Relaxed crystal structures

RhNb15N16 (Fmm2), relaxed in r2SCAN:
{"group": "Fmm2", "cell": {"a": 11.107, "b": 11.905, "c": 10.345}, "sites": [["Rh", "4a", 0, 0, 0], ["Nb", "4a", 0, 0, 0.4785], ["Nb", "8b", 0.25, 0.25, 0.3071], ["Nb", "8c", 0, 0.1231, 0.2299], ["Nb", "8c", 0, 0.127, 0.7286], ["Nb", "8c", 0, 0.248, 0.9749], ["Nb", "8d", 0.2446, 0, 0.8121], ["Nb", "16e", 0.2479, 0.1249, 0.0596], ["N", "8d", 0.1243, 0, 0.6435], ["N", "8d", 0.1287, 0, 0.1565], ["N", "16e", 0.1239, 0.2496, 0.1409], ["N", "16e", 0.1252, 0.1247, 0.3945], ["N", "16e", 0.1274, 0.1319, 0.8877]]}

OsNb15N16 (Fmm2), relaxed in r2SCAN:
{"group": "Fmm2", "cell": {"a": 11.132, "b": 11.868, "c": 10.363}, "sites": [["Os", "4a", 0, 0, 0], ["Nb", "4a", 0, 0, 0.4588], ["Nb", "8b", 0.25, 0.25, 0.1252], ["Nb", "8c", 0, 0.1224, 0.7096], ["Nb", "8c", 0, 0.1275, 0.2116], ["Nb", "8c", 0, 0.2495, 0.9608], ["Nb", "8d", 0.2486, 0, 0.1228], ["Nb", "16e", 0.2482, 0.1247, 0.8738], ["N", "8d", 0.1261, 0, 0.2918], ["N", "8d", 0.1284, 0, 0.7804], ["N", "16e", 0.1249, 0.1252, 0.5396], ["N", "16e", 0.1247, 0.2495, 0.7917], ["N", "16e", 0.1256, 0.1291, 0.0413]]}

NaNb15N16 (Fmm2), relaxed in r2SCAN:
{"group": "Fmm2", "cell": {"a": 11.038, "b": 11.945, "c": 10.349}, "sites": [["Na", "4a", 0, 0, 0], ["Nb", "4a", 0, 0, 0.4995], ["Nb", "8b", 0.25, 0.25, 0.331], ["Nb", "8c", 0, 0.1237, 0.2503], ["Nb", "8c", 0, 0.1259, 0.7495], ["Nb", "8c", 0, 0.2484, 0.4977], ["Nb", "8d", 0.2448, 0, 0.8326], ["Nb", "16e", 0.2462, 0.1246, 0.0819], ["N", "8d", 0.1256, 0, 0.664], ["N", "8d", 0.1287, 0, 0.175], ["N", "16e", 0.1247, 0.2499, 0.6643], ["N", "16e", 0.126, 0.1239, 0.4166], ["N", "16e", 0.127, 0.1314, 0.9119]]}

CdNb15N16 (Fmm2), relaxed in r2SCAN:
{"group": "Fmm2", "cell": {"a": 11.142, "b": 11.95, "c": 10.362}, "sites": [["Cd", "4a", 0, 0, 0], ["Nb", "4a", 0, 0, 0.4994], ["Nb", "8b", 0.25, 0.25, 0.3303], ["Nb", "8c", 0, 0.1247, 0.2502], ["Nb", "8c", 0, 0.1254, 0.7487], ["Nb", "8c", 0, 0.2483, 0.4991], ["Nb", "8d", 0.2468, 0, 0.8322], ["Nb", "16e", 0.2488, 0.1254, 0.0823], ["N", "8d", 0.1251, 0, 0.6647], ["N", "8d", 0.1309, 0, 0.1752], ["N", "16e", 0.1253, 0.1241, 0.4165], ["N", "16e", 0.1248, 0.2497, 0.1646], ["N", "16e", 0.1291, 0.1318, 0.9115]]}

HgNb15N16 (Fmm2), relaxed in r2SCAN:
{"group": "Fmm2", "cell": {"a": 11.196, "b": 11.958, "c": 10.376}, "sites": [["Hg", "4a", 0, 0, 0], ["Nb", "4a", 0, 0, 0.497], ["Nb", "8b", 0.25, 0.25, 0.3264], ["Nb", "8c", 0, 0.1237, 0.2474], ["Nb", "8c", 0, 0.1265, 0.7465], ["Nb", "8c", 0, 0.2492, 0.4959], ["Nb", "8d", 0.2456, 0, 0.832], ["Nb", "16e", 0.2499, 0.125, 0.5803], ["N", "8d", 0.1236, 0, 0.6633], ["N", "8d", 0.1363, 0, 0.178], ["N", "16e", 0.1241, 0.2489, 0.1613], ["N", "16e", 0.1246, 0.1242, 0.4143], ["N", "16e", 0.1317, 0.1344, 0.9073]]}

IrNb15N16 (Fmm2), relaxed in r2SCAN:
{"group": "Fmm2", "cell": {"a": 11.16, "b": 11.875, "c": 10.344}, "sites": [["Ir", "4a", 0, 0, 0], ["Nb", "4a", 0, 0, 0.4682], ["Nb", "8b", 0.25, 0.25, 0.2971], ["Nb", "8c", 0, 0.1255, 0.2218], ["Nb", "8c", 0, 0.1261, 0.7182], ["Nb", "8c", 0, 0.2468, 0.9666], ["Nb", "8d", 0.2471, 0, 0.8013], ["Nb", "16e", 0.25, 0.1256, 0.0495], ["N", "8d", 0.1244, 0, 0.633], ["N", "8d", 0.127, 0, 0.1382], ["N", "16e", 0.1244, 0.2498, 0.1308], ["N", "16e", 0.1248, 0.1253, 0.3835], ["N", "16e", 0.1278, 0.1286, 0.8775]]}

CaNb15N16 (Fmm2), relaxed in r2SCAN:
{"group": "Fmm2", "cell": {"a": 11.094, "b": 11.975, "c": 10.383}, "sites": [["Ca", "4a", 0, 0, 0], ["Nb", "4a", 0, 0, 0.4992], ["Nb", "8b", 0.25, 0.25, 0.3311], ["Nb", "8c", 0, 0.125, 0.2519], ["Nb", "8c", 0, 0.126, 0.7476], ["Nb", "8c", 0, 0.2469, 0.4992], ["Nb", "8d", 0.2465, 0, 0.8324], ["Nb", "16e", 0.2481, 0.125, 0.0823], ["N", "8d", 0.1253, 0, 0.6645], ["N", "8d", 0.1299, 0, 0.1747], ["N", "16e", 0.125, 0.2497, 0.165], ["N", "16e", 0.1257, 0.1239, 0.4167], ["N", "16e", 0.1285, 0.1319, 0.9121]]}

RuNb15N16 (Fmm2), relaxed in r2SCAN:
{"group": "Fmm2", "cell": {"a": 11.141, "b": 11.891, "c": 10.299}, "sites": [["Ru", "4a", 0, 0, 0], ["Nb", "4a", 0, 0, 0.5], ["Nb", "8b", 0.25, 0.25, 0.1692], ["Nb", "8c", 0, 0.1229, 0.7507], ["Nb", "8c", 0, 0.1263, 0.2491], ["Nb", "8c", 0, 0.249, 0.003], ["Nb", "8d", 0.2469, 0, 0.166], ["Nb", "16e", 0.2486, 0.1249, 0.9175], ["N", "8d", 0.1244, 0, 0.3335], ["N", "8d", 0.1275, 0, 0.8255], ["N", "16e", 0.124, 0.2498, 0.8357], ["N", "16e", 0.1248, 0.1249, 0.5835], ["N", "16e", 0.1266, 0.1302, 0.0873]]}

LiNb15N16 (Fmm2), relaxed in r2SCAN:
{"group": "Fmm2", "cell": {"a": 11.014, "b": 11.9, "c": 10.313}, "sites": [["Li", "4a", 0, 0, 0], ["Nb", "4a", 0, 0, 0.4994], ["Nb", "8b", 0.25, 0.25, 0.1669], ["Nb", "8c", 0, 0.1233, 0.7501], ["Nb", "8c", 0, 0.1249, 0.2479], ["Nb", "8c", 0, 0.25, 0.0008], ["Nb", "8d", 0.2453, 0, 0.1663], ["Nb", "16e", 0.2458, 0.1245, 0.9169], ["N", "8d", 0.1259, 0, 0.3348], ["N", "8d", 0.1267, 0, 0.8272], ["N", "16e", 0.1254, 0.1286, 0.0851], ["N", "16e", 0.1248, 0.2496, 0.334], ["N", "16e", 0.1259, 0.1241, 0.5823]]}

RuNb15N16 (Cm), no spin, relaxed in r2SCAN:
{"group": "Cm", "cell": {"a": 11.129, "b": 11.898, "c": 7.596, "beta": 137.2}, "sites": [["Ru", "2a", 0.032, 0, -0.011], ["Nb", "2a", 0.4997, 0, -0.0013], ["Nb", "4b", 0.4203, 0.2502, 0.3409], ["Nb", "4b", 0.75, 0.1222, 0.5008], ["Nb", "4b", 0.2477, 0.1263, 0.4964], ["Nb", "4b", 0.0021, 0.2474, 0.0057], ["Nb", "2a", 0.414, 0, 0.3324], ["Nb", "2a", 0.9197, 0, 0.3285], ["Nb", "4b", 0.1667, 0.1238, 0.8361], ["Nb", "4b", 0.6702, 0.1248, 0.8354], ["N", "2a", 0.4576, 0, 0.6666], ["N", "2a", 0.2088, 0, 0.6655], ["N", "2a", 0.9461, 0, 0.6365], ["N", "2a", 0.6972, 0, 0.651], ["N", "4b", 0.9601, 0.2491, 0.6724], ["N", "4b", 0.7115, 0.2487, 0.6711], ["N", "4b", 0.7084, 0.1249, 0.1664], ["N", "4b", 0.4583, 0.1245, 0.166], ["N", "4b", 0.2169, 0.1326, 0.1818], ["N", "4b", 0.9597, 0.1322, 0.1785]]}

IrNb15N16 (Cm), no spin, relaxed in r2SCAN:
{"group": "Cm", "cell": {"a": 11.169, "b": 11.916, "c": 7.6, "beta": 137.28}, "sites": [["Ir", "2a", 0.0379, 0, -0.0084], ["Nb", "2a", 0.5001, 0, -0.0006], ["Nb", "4b", 0.4208, 0.2508, 0.3412], ["Nb", "4b", 0.7494, 0.1222, 0.5008], ["Nb", "4b", 0.2477, 0.1266, 0.4978], ["Nb", "4b", 0.0024, 0.248, 0.0069], ["Nb", "2a", 0.4132, 0, 0.3305], ["Nb", "2a", 0.9193, 0, 0.3269], ["Nb", "4b", 0.1668, 0.1241, 0.8352], ["Nb", "4b", 0.6691, 0.1249, 0.8341], ["N", "2a", 0.4563, 0, 0.6652], ["N", "2a", 0.2091, 0, 0.6662], ["N", "2a", 0.9412, 0, 0.6288], ["N", "2a", 0.6946, 0, 0.6487], ["N", "4b", 0.9602, 0.2488, 0.6731], ["N", "4b", 0.7118, 0.249, 0.6711], ["N", "4b", 0.7079, 0.125, 0.166], ["N", "4b", 0.4585, 0.1248, 0.1662], ["N", "4b", 0.2187, 0.1356, 0.1862], ["N", "4b", 0.9589, 0.1324, 0.1775]]}

IrNb15N16 (Fmm2), no spin, relaxed in r2SCAN:
{"group": "Fmm2", "cell": {"a": 11.141, "b": 11.887, "c": 10.385}, "sites": [["Ir", "4a", 0, 0, 0.0117], ["Nb", "4a", 0, 0, 0.4591], ["Nb", "8b", 0.25, 0.25, 0.1256], ["Nb", "8c", 0, 0.1222, 0.7099], ["Nb", "8c", 0, 0.1295, 0.2127], ["Nb", "8c", 0, 0.2509, 0.9598], ["Nb", "8d", 0.2486, 0, 0.1228], ["Nb", "16e", 0.2482, 0.1246, 0.8733], ["N", "8d", 0.1259, 0, 0.2919], ["N", "8d", 0.1304, 0, 0.7798], ["N", "16e", 0.1251, 0.1248, 0.5395], ["N", "16e", 0.1249, 0.2496, 0.7913], ["N", "16e", 0.1261, 0.1292, 0.0388]]}

RhNb15N16 (Fmm2), no spin, relaxed in r2SCAN:
{"group": "Fmm2", "cell": {"a": 11.119, "b": 11.895, "c": 10.363}, "sites": [["Rh", "4a", 0, 0, 0.0086], ["Nb", "4a", 0, 0, 0.4589], ["Nb", "8b", 0.25, 0.25, 0.1258], ["Nb", "8c", 0, 0.1223, 0.7097], ["Nb", "8c", 0, 0.1288, 0.2115], ["Nb", "8c", 0, 0.251, 0.9599], ["Nb", "8d", 0.2481, 0, 0.123], ["Nb", "16e", 0.2476, 0.1246, 0.8738], ["N", "8d", 0.1256, 0, 0.2917], ["N", "8d", 0.1298, 0, 0.7806], ["N", "16e", 0.1253, 0.1247, 0.5398], ["N", "16e", 0.1248, 0.25, 0.7914], ["N", "16e", 0.1261, 0.1291, 0.0396]]}
